Relaxed surfaces of Co7Al (Fm-3m)

Miller indices refer to the conventional cell with roughly a = 7.1 Å. A slab's termination, or an adsorbate's site, needn't be the most stable one. Unless it was free, the lattice is the bulk crystal's, which may come from another functional.

A (111) slab (3 Al and 21 Co atoms, net moment 36 μB), relaxed in r2SCAN with the first 8 atoms held:
24
Lattice="5.0102 0 0 -2.5051 4.3389 0 0 0 24.247" pbc="T T F"
Co 0 1.446 11.101
Al 2.505 1.446 11.101
Co -1.253 3.616 11.101
Co 1.253 3.616 11.101
Co 1.253 0.723 13.146
Co 3.758 0.723 13.146
Co 0 2.893 13.146
Co 2.505 2.893 13.146
Al 0 2.893 6.774
Co 1.265 0.73 7.108
Co 3.746 0.73 7.108
Co 2.505 2.879 7.108
Co -1.233 2.181 9.037
Co 1.233 2.181 9.037
Co 0 4.316 9.037
Co 0 0 9.075
Al 0 0 15.173
Co -1.247 2.172 15.198
Co 1.247 2.172 15.198
Co 0 4.333 15.198
Co 2.505 1.446 17.146
Co 0 1.464 17.216
Co -1.237 3.607 17.216
Co 1.237 3.607 17.216

A (110) slab (5 Al and 35 Co atoms, net moment 59.4 μB), relaxed in r2SCAN:
40
Lattice="5.0102 0 0 0 7.0854 0 0 0 26.5454" pbc="T T F"
Co 1.252 1.862 7.263
Co 3.758 1.862 7.263
Al 2.505 6.881 8.077
Co 0 0.051 8.322
Co 0 3.63 8.271
Co 2.505 3.618 8.381
Co 1.282 1.726 9.529
Co 3.728 1.726 9.529
Co 1.238 5.34 9.494
Co 3.773 5.34 9.494
Co 2.505 7.057 10.747
Al 0 3.523 10.753
Co 2.505 3.535 10.79
Co 0 7.08 10.777
Co 1.254 1.754 12.029
Co 3.756 1.754 12.029
Co 1.249 5.301 12.009
Co 3.762 5.301 12.009
Co 0 3.538 13.273
Co 2.505 3.545 13.273
Co 0 7.057 13.273
Al 2.505 7.056 13.273
Co 1.254 1.754 14.517
Co 3.756 1.754 14.517
Co 1.249 5.301 14.537
Co 3.762 5.301 14.537
Al 0 3.523 15.793
Co 2.505 3.535 15.755
Co 0 7.08 15.768
Co 2.505 7.057 15.798
Co 1.282 1.726 17.016
Co 3.728 1.726 17.016
Co 1.238 5.34 17.051
Co 3.773 5.34 17.051
Co 0 0.051 18.223
Co 2.505 3.618 18.164
Co 0 3.63 18.274
Al 2.505 6.881 18.468
Co 1.252 1.862 19.283
Co 3.758 1.862 19.283

A (331) slab (7 Al and 49 Co atoms, net moment 83.8 μB), relaxed in r2SCAN with the first 24 atoms held:
56
Lattice="5.0102 0 0 2.5051 10.9194 0 0 0 26.2113" pbc="T T F"
Al 2.505 0.575 11.074
Co 5.01 0.575 11.074
Co 3.758 6.034 11.074
Co 6.263 6.034 11.074
Co 1.253 2.586 11.887
Co 3.758 2.586 11.887
Co 2.505 8.046 11.887
Co 5.01 8.046 11.887
Co 2.505 4.598 12.699
Al 5.01 4.598 12.699
Co 3.758 10.057 12.699
Co 6.263 10.057 12.699
Co 2.505 1.149 13.512
Co 5.01 1.149 13.512
Co 3.758 6.609 13.512
Co 6.263 6.609 13.512
Co 1.253 3.161 14.325
Co 3.758 3.161 14.325
Al 2.505 8.621 14.325
Co 5.01 8.621 14.325
Co 2.505 5.172 15.138
Co 5.01 5.172 15.138
Co 3.758 10.632 15.138
Co 6.263 10.632 15.138
Co 1.273 1.393 7.291
Co 3.737 1.393 7.291
Al 5.01 3.555 7.652
Co 2.505 3.484 7.963
Co 1.255 5.467 8.725
Co 3.755 5.467 8.725
Co 5.01 10.795 8.671
Co 2.505 10.85 8.745
Al 2.505 7.603 9.228
Co 1.229 2.029 9.46
Co 3.782 2.029 9.46
Co 5.01 7.412 9.491
Co 5.01 4.03 10.222
Co 2.505 4.001 10.301
Co 3.768 9.433 10.256
Co 6.253 9.433 10.256
Al 2.505 1.744 15.924
Co 5.01 1.712 15.924
Co 3.746 7.166 15.987
Co 6.274 7.166 15.987
Co 1.224 3.757 16.736
Co 3.786 3.757 16.736
Co 5.01 9.117 16.729
Co 2.505 9.111 16.827
Co 1.253 0.154 17.485
Co 3.758 0.154 17.485
Co 2.505 5.65 17.537
Al 5.01 5.937 17.693
Co 5.01 2.108 18.228
Co 2.505 2.158 18.31
Co 1.242 4.086 18.975
Co 3.768 4.086 18.975

A (211) slab (8 Al and 56 Co atoms, net moment 96.1 μB), relaxed in r2SCAN with the first 20 atoms held:
64
Lattice="5.0102 0 0 0 12.2723 0 0 0 25.5905" pbc="T T F"
Co 1.253 4.091 11.349
Co 3.758 4.091 11.349
Co 1.253 10.227 11.349
Co 3.758 10.227 11.349
Co 0 2.045 12.072
Al 2.505 2.045 12.072
Co 0 8.182 12.072
Co 2.505 8.182 12.072
Co 1.253 0 12.795
Co 3.758 0 12.795
Co 1.253 6.136 12.795
Co 3.758 6.136 12.795
Co 0 4.091 13.518
Co 2.505 4.091 13.518
Al 0 10.227 13.518
Co 2.505 10.227 13.518
Co 1.253 2.045 14.242
Co 3.758 2.045 14.242
Co 1.253 8.182 14.242
Co 3.758 8.182 14.242
Co 1.285 3.986 7.204
Co 3.725 3.986 7.204
Al 0 1.875 7.51
Co 2.505 1.968 7.833
Co 2.505 7.865 7.886
Co 0 8.151 7.944
Co 1.214 6.048 8.402
Co 3.796 6.048 8.402
Co 1.252 0.006 8.557
Co 3.759 0.006 8.557
Al 2.505 10.183 9.017
Co 0 4.021 9.208
Co 2.505 4.101 9.24
Co 0 10.259 9.191
Co 1.231 2.04 9.88
Co 3.779 2.04 9.88
Co 1.272 8.206 9.919
Co 3.738 8.206 9.919
Co 0 0.001 10.64
Al 0 6.143 10.611
Co 2.505 6.151 10.604
Co 2.505 12.239 10.626
Co 2.505 0.006 14.985
Co 0 6.144 14.978
Al 2.505 6.133 14.991
Co 0 12.258 14.976
Co 1.241 4.09 15.663
Co 3.769 4.09 15.663
Co 1.278 10.229 15.685
Co 3.732 10.229 15.685
Al 0 2.03 16.338
Co 2.505 2.055 16.385
Co 0 8.206 16.421
Co 2.505 8.19 16.466
Co 1.265 0.044 17.196
Co 3.745 0.044 17.196
Co 1.239 6.224 17.159
Co 3.771 6.224 17.159
Co 0 4.201 17.718
Co 2.505 4.187 17.687
Co 0 10.271 17.669
Al 2.505 10.262 17.886
Co 1.235 2.206 18.405
Co 3.775 2.206 18.405
